Relaxed surfaces of NbO (Pm-3m)

Miller indices refer to the conventional cell with roughly a = 4.2 Å. A slab's termination, or an adsorbate's site, needn't be the most stable one. Unless it was free, the lattice is the bulk crystal's, which may come from another functional.

A (100) slab with OH added as an adsorbate (1 H, 36 Nb and 37 O atoms), relaxed in r2SCAN with the first 36 atoms held:
74
Lattice="8.4349 0 0 0 8.4349 0 0 0 25.3236" pbc="T T F"
O 2.109 0 6.162
O 6.326 0 6.162
O 0 2.109 6.162
O 4.217 2.109 6.162
O 2.109 4.217 6.162
O 6.326 4.217 6.162
O 0 6.326 6.162
O 4.217 6.326 6.162
Nb 2.109 2.109 6.268
Nb 6.326 2.109 6.268
Nb 2.109 6.326 6.268
Nb 6.326 6.326 6.268
Nb 2.109 0 8.18
Nb 6.326 0 8.18
Nb 0 2.109 8.18
Nb 4.217 2.109 8.18
Nb 2.109 4.217 8.18
Nb 6.326 4.217 8.18
Nb 0 6.326 8.18
Nb 4.217 6.326 8.18
O 0 0 8.308
O 4.217 0 8.308
O 0 4.217 8.308
O 4.217 4.217 8.308
O 2.109 0 10.357
O 6.326 0 10.357
O 0 2.109 10.357
Nb 2.109 2.109 10.357
O 4.217 2.109 10.357
Nb 6.326 2.109 10.357
O 2.109 4.217 10.357
O 6.326 4.217 10.357
O 0 6.326 10.357
Nb 2.109 6.326 10.357
O 4.217 6.326 10.357
Nb 6.326 6.326 10.357
Nb 6.326 0 12.426
Nb 0.008 2.108 12.433
Nb 4.212 2.108 12.434
Nb 6.326 4.217 12.432
Nb 0.008 6.327 12.433
Nb 4.212 6.327 12.434
O 0.001 0 12.489
Nb 2.108 0 12.457
O 4.216 0 12.49
O 0 4.217 12.498
Nb 2.109 4.217 12.453
O 4.217 4.217 12.499
O 6.328 0 14.54
O 2.105 0 14.603
O 0.004 2.103 14.563
O 4.215 2.1 14.565
O 2.109 4.217 14.568
O 6.326 4.217 14.574
O 0.004 6.332 14.563
O 4.215 6.335 14.565
Nb 2.109 2.067 14.69
Nb 6.326 2.118 14.667
Nb 6.326 6.317 14.667
Nb 2.109 6.368 14.69
Nb 6.331 0 16.566
Nb 4.249 2.103 16.6
Nb 8.404 2.106 16.595
Nb 2.109 4.217 16.589
Nb 6.326 4.217 16.627
Nb 4.249 6.332 16.6
Nb 8.404 6.328 16.595
Nb 2.112 0 16.862
O 4.278 0 16.974
O 8.386 0 16.99
O 0.015 4.217 17.01
O 4.203 4.217 17.014
O 2.176 0 18.808
H 1.471 0 19.455

A (100) slab with OH added as an adsorbate (1 H, 36 Nb and 37 O atoms), relaxed in r2SCAN with the first 36 atoms held:
74
Lattice="8.4349 0 0 0 8.4349 0 0 0 25.3236" pbc="T T F"
O 2.109 0 6.162
O 6.326 0 6.162
O 0 2.109 6.162
O 4.217 2.109 6.162
O 2.109 4.217 6.162
O 6.326 4.217 6.162
O 0 6.326 6.162
O 4.217 6.326 6.162
Nb 2.109 2.109 6.268
Nb 6.326 2.109 6.268
Nb 2.109 6.326 6.268
Nb 6.326 6.326 6.268
Nb 2.109 0 8.18
Nb 6.326 0 8.18
Nb 0 2.109 8.18
Nb 4.217 2.109 8.18
Nb 2.109 4.217 8.18
Nb 6.326 4.217 8.18
Nb 0 6.326 8.18
Nb 4.217 6.326 8.18
O 0 0 8.308
O 4.217 0 8.308
O 0 4.217 8.308
O 4.217 4.217 8.308
O 2.109 0 10.357
O 6.326 0 10.357
O 0 2.109 10.357
Nb 2.109 2.109 10.357
O 4.217 2.109 10.357
Nb 6.326 2.109 10.357
O 2.109 4.217 10.357
O 6.326 4.217 10.357
O 0 6.326 10.357
Nb 2.109 6.326 10.357
O 4.217 6.326 10.357
Nb 6.326 6.326 10.357
Nb 2.112 0.002 12.445
Nb 0.002 2.112 12.445
Nb 4.209 2.115 12.433
Nb 2.115 4.209 12.433
Nb 6.333 4.212 12.434
Nb 4.212 6.333 12.434
Nb 8.427 6.331 12.43
Nb 6.331 8.427 12.43
O 0.003 0.003 12.494
O 4.221 0.006 12.495
O 0.006 4.221 12.495
O 4.223 4.223 12.496
O 4.215 2.113 14.553
O 8.421 2.106 14.596
O 2.113 4.215 14.553
O 6.337 4.215 14.574
O 4.215 6.337 14.574
O 8.431 6.322 14.552
O 2.106 8.421 14.596
O 6.322 8.431 14.552
Nb 2.107 2.107 14.67
Nb 6.335 2.113 14.685
Nb 2.113 6.335 14.685
Nb 6.316 6.316 14.658
Nb 4.287 2.127 16.582
Nb 6.351 4.231 16.626
Nb 2.127 4.287 16.582
Nb 8.425 6.3 16.58
Nb 4.231 6.351 16.626
Nb 6.3 8.425 16.58
Nb 2.083 0.045 16.673
Nb 0.045 2.083 16.673
O 8.354 8.354 16.801
O 4.193 0.039 17.009
O 0.039 4.193 17.009
O 4.22 4.22 17.011
O 1.36 1.36 18.309
H 0.925 0.925 19.052

A (100) slab (36 Nb and 36 O atoms), relaxed in HSE06+D4 with the first 36 atoms held:
72
Lattice="8.4349 0 0 0 8.4349 0 0 0 25.3236" pbc="T T F"
O 2.109 0 6.162
O 6.326 0 6.162
O 0 2.109 6.162
O 4.217 2.109 6.162
O 2.109 4.217 6.162
O 6.326 4.217 6.162
O 0 6.326 6.162
O 4.217 6.326 6.162
Nb 2.109 2.109 6.268
Nb 6.326 2.109 6.268
Nb 2.109 6.326 6.268
Nb 6.326 6.326 6.268
Nb 2.109 0 8.18
Nb 6.326 0 8.18
Nb 0 2.109 8.18
Nb 4.217 2.109 8.18
Nb 2.109 4.217 8.18
Nb 6.326 4.217 8.18
Nb 0 6.326 8.18
Nb 4.217 6.326 8.18
O 0 0 8.308
O 4.217 0 8.308
O 0 4.217 8.308
O 4.217 4.217 8.308
O 2.109 0 10.357
O 6.326 0 10.357
O 0 2.109 10.357
Nb 2.109 2.109 10.357
O 4.217 2.109 10.357
Nb 6.326 2.109 10.357
O 2.109 4.217 10.357
O 6.326 4.217 10.357
O 0 6.326 10.357
Nb 2.109 6.326 10.357
O 4.217 6.326 10.357
Nb 6.326 6.326 10.357
Nb 2.109 0 12.402
Nb 6.326 0 12.402
Nb 0 2.109 12.402
Nb 4.217 2.109 12.402
Nb 2.109 4.217 12.402
Nb 6.326 4.217 12.402
Nb 0 6.326 12.402
Nb 4.217 6.326 12.402
O 0 0 12.466
O 4.217 0 12.466
O 0 4.217 12.466
O 4.217 4.217 12.466
O 2.109 0 14.521
O 6.326 0 14.521
O 0 2.109 14.521
O 4.217 2.109 14.521
O 2.109 4.217 14.521
O 6.326 4.217 14.521
O 0 6.326 14.521
O 4.217 6.326 14.521
Nb 2.109 2.109 14.603
Nb 6.326 2.109 14.603
Nb 2.109 6.326 14.603
Nb 6.326 6.326 14.603
Nb 2.109 0 16.531
Nb 6.326 0 16.531
Nb 0 2.109 16.531
Nb 4.217 2.109 16.531
Nb 2.109 4.217 16.531
Nb 6.326 4.217 16.531
Nb 0 6.326 16.531
Nb 4.217 6.326 16.531
O 0 0 16.906
O 4.217 0 16.906
O 0 4.217 16.906
O 4.217 4.217 16.906

A (100) slab with OH added as an adsorbate (1 H, 36 Nb and 37 O atoms), relaxed in HSE06+D4 with the first 36 atoms held:
74
Lattice="8.4349 0 0 0 8.4349 0 0 0 25.3236" pbc="T T F"
O 2.109 0 6.162
O 6.326 0 6.162
O 0 2.109 6.162
O 4.217 2.109 6.162
O 2.109 4.217 6.162
O 6.326 4.217 6.162
O 0 6.326 6.162
O 4.217 6.326 6.162
Nb 2.109 2.109 6.268
Nb 6.326 2.109 6.268
Nb 2.109 6.326 6.268
Nb 6.326 6.326 6.268
Nb 2.109 0 8.18
Nb 6.326 0 8.18
Nb 0 2.109 8.18
Nb 4.217 2.109 8.18
Nb 2.109 4.217 8.18
Nb 6.326 4.217 8.18
Nb 0 6.326 8.18
Nb 4.217 6.326 8.18
O 0 0 8.308
O 4.217 0 8.308
O 0 4.217 8.308
O 4.217 4.217 8.308
O 2.109 0 10.357
O 6.326 0 10.357
O 0 2.109 10.357
Nb 2.109 2.109 10.357
O 4.217 2.109 10.357
Nb 6.326 2.109 10.357
O 2.109 4.217 10.357
O 6.326 4.217 10.357
O 0 6.326 10.357
Nb 2.109 6.326 10.357
O 4.217 6.326 10.357
Nb 6.326 6.326 10.357
Nb 2.118 0.001 12.412
Nb 0.001 2.118 12.412
Nb 4.207 2.119 12.4
Nb 2.119 4.207 12.4
Nb 6.337 4.205 12.4
Nb 4.205 6.337 12.4
Nb 8.423 6.335 12.396
Nb 6.335 8.423 12.396
O 0.006 0.006 12.466
O 4.223 0.009 12.465
O 0.009 4.223 12.465
O 4.226 4.226 12.467
O 4.218 2.114 14.501
O 8.42 2.104 14.544
O 2.114 4.218 14.501
O 6.335 4.215 14.521
O 4.215 6.335 14.521
O 8.432 6.319 14.498
O 2.104 8.42 14.544
O 6.319 8.432 14.498
Nb 2.108 2.108 14.607
Nb 6.338 2.114 14.616
Nb 2.114 6.338 14.616
Nb 6.315 6.315 14.593
Nb 4.28 2.122 16.502
Nb 6.347 4.233 16.543
Nb 2.122 4.28 16.502
Nb 4.233 6.347 16.543
Nb 8.416 6.301 16.499
Nb 6.301 8.416 16.499
Nb 2.083 0.045 16.588
Nb 0.045 2.083 16.588
O 8.346 8.346 16.715
O 4.191 0.037 16.916
O 0.037 4.191 16.916
O 4.219 4.219 16.914
O 1.342 1.342 18.205
H 0.907 0.907 18.944
